Relaxed structures: F-43m AgI(110) on Pa-3 MgSe2(100)

4 cells of AgI(110) on 3 of MgSe2(100), with [1-10] along [011]; the film is strained by +4.9% and −1.1% in the plane and −3.0% along its normal. The learned potential PET-MAD placed the film on the substrate, for up to three pairs of terminations. DFT then relaxed up to 6 Å on each side of the interface, with the rest of the substrate held and the rest of the film rigid, and the same atoms of each slab alone.

The interface (32 Ag, 32 I, 36 Mg and 72 Se atoms), relaxed in r2SCAN+rVV10:
172
Lattice="6.4411 6.4411 0 -12.8822 6.4411 0 0 0 50.4" pbc="T T F"
Se -0.71 0.813 7.405
Se -2.513 4.031 7.401
Se 3.928 4.031 7.401
Se -7.151 7.255 7.405
Se -0.71 7.255 7.405
Se -2.513 10.472 7.401
Mg -0.119 3.251 8.332
Mg -9.545 6.468 8.331
Mg -3.104 6.468 8.331
Mg 3.337 6.468 8.331
Mg -6.56 9.692 8.332
Mg -0.119 9.692 8.332
Se -3.907 2.607 8.722
Se 2.534 2.607 8.722
Se -5.755 5.831 8.725
Se 0.686 5.831 8.725
Se -3.907 9.049 8.722
Se -5.755 12.272 8.725
Se -0.709 2.509 10.756
Se -8.953 5.727 10.757
Se -2.512 5.727 10.757
Se 3.929 5.727 10.757
Se -7.15 8.95 10.756
Se -0.709 8.95 10.756
Mg -3.256 3.2 11.348
Mg 3.185 3.2 11.348
Mg -3.256 9.642 11.348
Mg -12.848 6.424 11.351
Mg -6.407 6.424 11.351
Mg 0.034 6.424 11.351
Se -5.755 3.907 12.076
Se 0.686 3.907 12.076
Se -10.348 7.127 12.076
Se -3.907 7.127 12.076
Se 2.534 7.127 12.076
Se -5.755 10.348 12.076
Se -0.686 0.686 13.924
Se -2.534 3.907 13.924
Se 3.907 3.907 13.924
Se -7.127 7.127 13.924
Se -0.686 7.127 13.924
Se -2.534 10.348 13.924
Mg -6.441 3.221 14.611
Mg 0 3.22 14.611
Mg -9.662 6.441 14.611
Mg -3.221 6.441 14.611
Mg 3.221 6.441 14.611
Mg -6.441 9.662 14.611
Se -3.907 2.534 15.297
Se 2.534 2.534 15.297
Se -5.755 5.755 15.297
Se 0.686 5.755 15.297
Se -3.907 8.975 15.297
Se -5.755 12.196 15.297
Se -0.686 2.534 17.145
Se -8.976 5.755 17.145
Se -2.534 5.755 17.145
Se 3.907 5.755 17.145
Se -7.127 8.976 17.145
Se -0.686 8.976 17.145
Mg 0 0 17.831
Mg -3.22 3.22 17.831
Mg 3.22 3.22 17.831
Mg -6.441 6.441 17.831
Mg 0 6.441 17.831
Mg -3.22 9.662 17.831
Se -5.755 3.907 18.517
Se 0.686 3.907 18.517
Se -10.348 7.127 18.517
Se -3.907 7.127 18.517
Se 2.534 7.127 18.517
Se -5.755 10.348 18.517
Se -7.144 7.155 20.308
Se -2.526 10.37 20.306
Se -0.69 0.7 20.382
Se -2.517 3.887 20.397
Se 3.877 3.933 20.372
Se -0.667 7.11 20.373
Mg -3.168 6.415 21.048
Mg -9.675 6.452 21.036
Mg -0.013 9.639 21.025
Mg -6.483 9.693 21.043
Mg -0.004 3.211 21.132
Mg 3.227 6.455 21.107
Se -5.727 5.745 21.585
Se -3.937 8.955 21.583
Se 2.54 2.539 21.762
Se -3.912 2.55 21.786
Se 0.678 5.771 21.81
Se -5.761 12.205 21.75
Se -8.955 5.787 23.532
Se -0.762 9.039 23.545
Se -7.099 9.028 23.613
Se -2.572 5.816 23.689
Se 3.954 5.791 23.686
Se -0.7 2.552 23.765
Mg -6.419 6.489 23.958
Mg -3.35 9.754 23.969
Mg -12.732 6.425 24.325
Mg -0.026 6.547 24.328
Mg -9.653 9.631 24.295
Mg -3.272 3.28 24.351
Se -5.844 4.055 24.843
Se -4.032 7.323 24.836
Se 0.714 4.027 25
Se -10.252 7.117 25.019
Se -5.703 10.341 25.031
Se 2.556 7.151 25.084
I -0.748 7.586 27.086
Ag 1.266 2.676 27.186
Ag 3.641 6.181 27.219
I -3.413 4.155 27.336
I -8.847 9.784 27.313
Ag -3.611 7.009 27.421
I 0.117 0.165 27.532
Ag -6.38 3.933 27.455
Ag -4.528 11.516 29.188
I -8.021 5.31 29.268
Ag 0.317 6.64 29.411
Ag -7.622 8.163 29.38
I -4.776 8.606 29.374
I 0.243 3.867 29.555
Ag -2.397 3.222 29.827
I 3.063 7.075 29.78
Ag 1.275 2.509 31.715
Ag -6.777 4.12 31.715
I -3.98 4.544 31.713
Ag 4.495 5.73 31.715
I -12.031 6.154 31.713
Ag -3.556 7.34 31.715
I -0.76 7.764 31.713
I -8.811 9.374 31.713
Ag -2.751 3.314 33.948
I 0.046 3.738 33.946
I -8.006 5.349 33.946
Ag 0.469 6.535 33.948
I 3.266 6.959 33.946
Ag -7.582 8.145 33.948
I -4.785 8.569 33.946
Ag -4.361 11.366 33.948
Ag 1.275 2.509 36.181
Ag -6.777 4.12 36.181
I -3.98 4.544 36.179
Ag 4.495 5.73 36.181
I -12.031 6.154 36.179
Ag -3.556 7.34 36.181
I -0.76 7.764 36.179
I -8.811 9.374 36.179
Ag -2.751 3.314 38.414
I 0.046 3.738 38.412
I -8.006 5.349 38.412
Ag 0.469 6.535 38.414
I 3.266 6.959 38.412
Ag -7.582 8.145 38.414
I -4.785 8.569 38.412
Ag -4.361 11.366 38.414
I -4.044 4.662 40.558
I -12.095 6.272 40.558
I -0.823 7.882 40.558
I -8.875 9.493 40.558
Ag 1.198 2.646 40.808
Ag -6.853 4.256 40.808
Ag 4.419 5.867 40.808
Ag -3.633 7.477 40.808
Ag -2.209 2.819 41.633
Ag 1.011 6.039 41.633
Ag -7.04 7.65 41.633
Ag -3.82 10.87 41.633
I 0.001 3.83 43.007
I -8.05 5.44 43.007
I 3.221 7.05 43.007
I -4.83 8.66 43.007

The strained slab of F-43m AgI(110) alone (32 Ag and 32 I atoms), relaxed in r2SCAN+rVV10:
64
Lattice="6.4411 6.4411 0 -12.8822 6.4411 0 0 0 28.8" pbc="T T F"
I -3.78 4.908 6.52
I -11.841 6.525 6.518
I -0.57 8.115 6.528
I -8.594 9.768 6.519
Ag 2.069 2.353 7.857
Ag -5.983 3.93 7.89
Ag -2.784 7.169 7.911
Ag 5.313 5.554 7.967
Ag -3.16 3.166 8.583
Ag 0.061 6.374 8.586
Ag -7.972 8.013 8.569
Ag -4.717 11.236 8.573
I -0.246 3.633 8.859
I -8.274 5.272 8.856
I 2.97 6.864 8.856
I -5.072 8.501 8.873
Ag 1.278 2.511 10.99
Ag -6.774 4.121 10.99
I -3.977 4.545 10.988
Ag 4.498 5.732 10.99
I -12.028 6.156 10.988
Ag -3.553 7.342 10.99
I -0.757 7.766 10.988
I -8.808 9.376 10.988
Ag -2.748 3.316 13.223
I 0.049 3.74 13.22
I -8.003 5.351 13.22
Ag 0.473 6.537 13.223
I 3.269 6.961 13.22
Ag -7.579 8.147 13.223
I -4.782 8.571 13.22
Ag -4.358 11.368 13.223
Ag 1.278 2.511 15.456
Ag -6.774 4.121 15.456
I -3.977 4.545 15.454
Ag 4.498 5.732 15.456
I -12.028 6.156 15.454
Ag -3.553 7.342 15.456
I -0.757 7.766 15.454
I -8.808 9.376 15.454
Ag -2.748 3.316 17.689
I 0.049 3.74 17.686
I -8.003 5.351 17.686
Ag 0.473 6.537 17.689
I 3.269 6.961 17.686
Ag -7.579 8.147 17.689
I -4.782 8.571 17.686
Ag -4.358 11.368 17.689
I -4.041 4.664 19.833
I -12.092 6.274 19.833
I -0.82 7.884 19.833
I -8.872 9.494 19.833
Ag 1.201 2.648 20.082
Ag -6.85 4.258 20.082
Ag 4.422 5.869 20.082
Ag -3.63 7.479 20.082
Ag -2.206 2.821 20.907
Ag 1.014 6.041 20.907
Ag -7.037 7.651 20.907
Ag -3.817 10.872 20.907
I 0.004 3.831 22.282
I -8.047 5.442 22.282
I 3.224 7.052 22.282
I -4.827 8.662 22.282
